Relaxed structures from a DFT study of PF adsorbed on Ru/Si-terminated CsCl-type RuSi(110)

They can include metastable forms and reference structures, such as a clean host or a free molecule. Learned potentials proposed many of the starting structures, and made any amorphous part.

A slab (FPRu32Si32), relaxed in rev-vdW-DF2 with the first 32 atoms held:
66
Lattice="10.1525 0 0 -3.3842 9.5719 0 0 0 22.5" pbc="T T F"
Ru 0.846 1.196 6
Si 3.384 1.196 6
Ru 5.922 1.196 6
Si 8.46 1.196 6
Si 0 3.59 6
Ru 2.538 3.59 6
Si 5.076 3.59 6
Ru 7.614 3.59 6
Ru -0.846 5.982 6
Si 1.692 5.982 6
Ru 4.23 5.982 6
Si 6.768 5.982 6
Si -1.692 8.375 6
Ru 0.846 8.375 6
Si 3.384 8.375 6
Ru 5.922 8.375 6
Si 0 0 8.072
Ru 2.538 0 8.072
Si 5.076 0 8.072
Ru 7.614 0 8.072
Ru -0.846 2.393 8.072
Si 1.692 2.393 8.072
Ru 4.23 2.393 8.072
Si 6.768 2.393 8.072
Si -1.692 4.786 8.072
Ru 0.846 4.786 8.072
Si 3.384 4.786 8.072
Ru 5.922 4.786 8.072
Ru -2.538 7.179 8.072
Si 0 7.179 8.072
Ru 2.538 7.179 8.072
Si 5.076 7.179 8.072
Ru 0.843 1.189 10.084
Ru 5.903 1.207 10.073
Ru 2.544 3.595 10.084
Si 5.062 3.562 10.149
Ru 7.617 3.588 10.09
Ru -0.844 5.981 10.09
Si -1.671 8.398 10.149
Ru 0.829 8.39 10.073
Si 3.38 1.199 10.184
Si 8.459 1.207 10.166
Si 0.011 3.581 10.181
Si 1.682 5.98 10.166
Ru 4.26 5.982 10.165
Si 6.784 5.972 10.203
Ru 5.932 8.347 10.165
Si 3.353 8.397 10.164
Ru 7.559 0.091 12.107
Ru -0.823 2.359 12.127
Ru 4.224 2.415 12.121
Ru 0.885 4.776 12.127
Ru 2.434 7.201 12.107
Ru -0.869 9.571 12.121
Si 5.051 0.018 12.237
Si -1.585 4.71 12.191
Ru 6.031 4.708 12.187
Si 3.417 4.813 12.248
Ru -2.428 7.103 12.187
Si 6.754 9.532 12.248
Si 1.695 2.391 12.254
Si 4.801 7.373 12.303
Si 6.785 2.419 12.368
Si -0.02 7.155 12.368
P 6.211 6.377 13.724
F 6.053 6.487 15.322

A slab (FPRu32Si32), relaxed in rev-vdW-DF2 with the first 32 atoms held:
66
Lattice="10.1525 0 0 -3.3842 9.5719 0 0 0 22.5" pbc="T T F"
Ru 0.846 1.196 6
Si 3.384 1.196 6
Ru 5.922 1.196 6
Si 8.46 1.196 6
Si 0 3.59 6
Ru 2.538 3.59 6
Si 5.076 3.59 6
Ru 7.614 3.59 6
Ru -0.846 5.982 6
Si 1.692 5.982 6
Ru 4.23 5.982 6
Si 6.768 5.982 6
Si -1.692 8.375 6
Ru 0.846 8.375 6
Si 3.384 8.375 6
Ru 5.922 8.375 6
Si 0 0 8.072
Ru 2.538 0 8.072
Si 5.076 0 8.072
Ru 7.614 0 8.072
Ru -0.846 2.393 8.072
Si 1.692 2.393 8.072
Ru 4.23 2.393 8.072
Si 6.768 2.393 8.072
Si -1.692 4.786 8.072
Ru 0.846 4.786 8.072
Si 3.384 4.786 8.072
Ru 5.922 4.786 8.072
Ru -2.538 7.179 8.072
Si 0 7.179 8.072
Ru 2.538 7.179 8.072
Si 5.076 7.179 8.072
Ru 0.88 1.176 10.125
Si 3.406 1.232 10.139
Ru 5.921 1.195 10.085
Ru 2.534 3.59 10.088
Ru 7.615 3.591 10.085
Si 6.742 5.949 10.139
Ru -0.878 6.001 10.128
Ru 4.228 5.986 10.088
Ru 5.954 8.35 10.125
Ru 0.818 8.399 10.128
Si 8.448 1.205 10.175
Si 0.002 3.588 10.179
Si 5.075 3.59 10.176
Si 1.705 5.973 10.182
Si -1.689 8.373 10.219
Si 3.387 8.374 10.179
Ru 7.594 0.002 12.118
Ru 4.223 2.385 12.116
Ru 9.298 2.412 12.118
Ru 0.852 4.759 12.127
Ru 5.927 4.795 12.116
Ru 2.566 7.182 12.126
Si 10.07 0.059 12.178
Si 0.092 7.114 12.171
Si 5.085 0.016 12.293
Si 1.683 2.379 12.325
Si 6.766 2.395 12.277
Si 3.378 4.79 12.28
Si 8.448 4.772 12.292
Ru -2.537 7.202 12.257
Si 5.086 7.192 12.324
Ru -0.869 9.563 12.258
P -1.751 8.415 14.051
F -2.806 9.159 15.054

A slab (FPRu32Si32), relaxed in rev-vdW-DF2 with the first 32 atoms held:
66
Lattice="10.1525 0 0 -3.3842 9.5719 0 0 0 22.5" pbc="T T F"
Ru 0.846 1.196 6
Si 3.384 1.196 6
Ru 5.922 1.196 6
Si 8.46 1.196 6
Si 0 3.59 6
Ru 2.538 3.59 6
Si 5.076 3.59 6
Ru 7.614 3.59 6
Ru -0.846 5.982 6
Si 1.692 5.982 6
Ru 4.23 5.982 6
Si 6.768 5.982 6
Si -1.692 8.375 6
Ru 0.846 8.375 6
Si 3.384 8.375 6
Ru 5.922 8.375 6
Si 0 0 8.072
Ru 2.538 0 8.072
Si 5.076 0 8.072
Ru 7.614 0 8.072
Ru -0.846 2.393 8.072
Si 1.692 2.393 8.072
Ru 4.23 2.393 8.072
Si 6.768 2.393 8.072
Si -1.692 4.786 8.072
Ru 0.846 4.786 8.072
Si 3.384 4.786 8.072
Ru 5.922 4.786 8.072
Ru -2.538 7.179 8.072
Si 0 7.179 8.072
Ru 2.538 7.179 8.072
Si 5.076 7.179 8.072
Ru 0.873 1.177 10.112
Ru 5.929 1.206 10.073
Ru 2.538 3.589 10.09
Ru 7.615 3.59 10.089
Ru -0.853 5.973 10.073
Ru 4.203 6.002 10.113
Ru 0.845 8.376 10.138
Ru 5.923 8.375 10.09
Si 3.382 1.203 10.196
Si 8.47 1.203 10.172
Si -0.003 3.578 10.172
Si 5.08 3.6 10.172
Si 1.694 5.976 10.196
Si 6.759 5.975 10.172
Si -1.699 8.375 10.196
Si 3.391 8.375 10.196
Ru 7.648 0.029 12.119
Ru -0.836 2.385 12.121
Ru 4.248 2.433 12.119
Ru 0.83 4.744 12.119
Ru 5.912 4.793 12.121
Ru 7.582 7.149 12.119
Si 5.217 0.196 12.191
Si -0.138 6.98 12.192
Ru 2.514 7.195 12.183
Ru -0.827 9.558 12.182
Si 0.049 0.007 12.274
Si 1.702 2.344 12.275
Si 6.812 2.454 12.331
Si 8.417 4.724 12.331
Si 3.375 4.833 12.274
Si 5.028 7.171 12.274
P 0.835 8.382 13.678
F 0.825 8.382 15.295
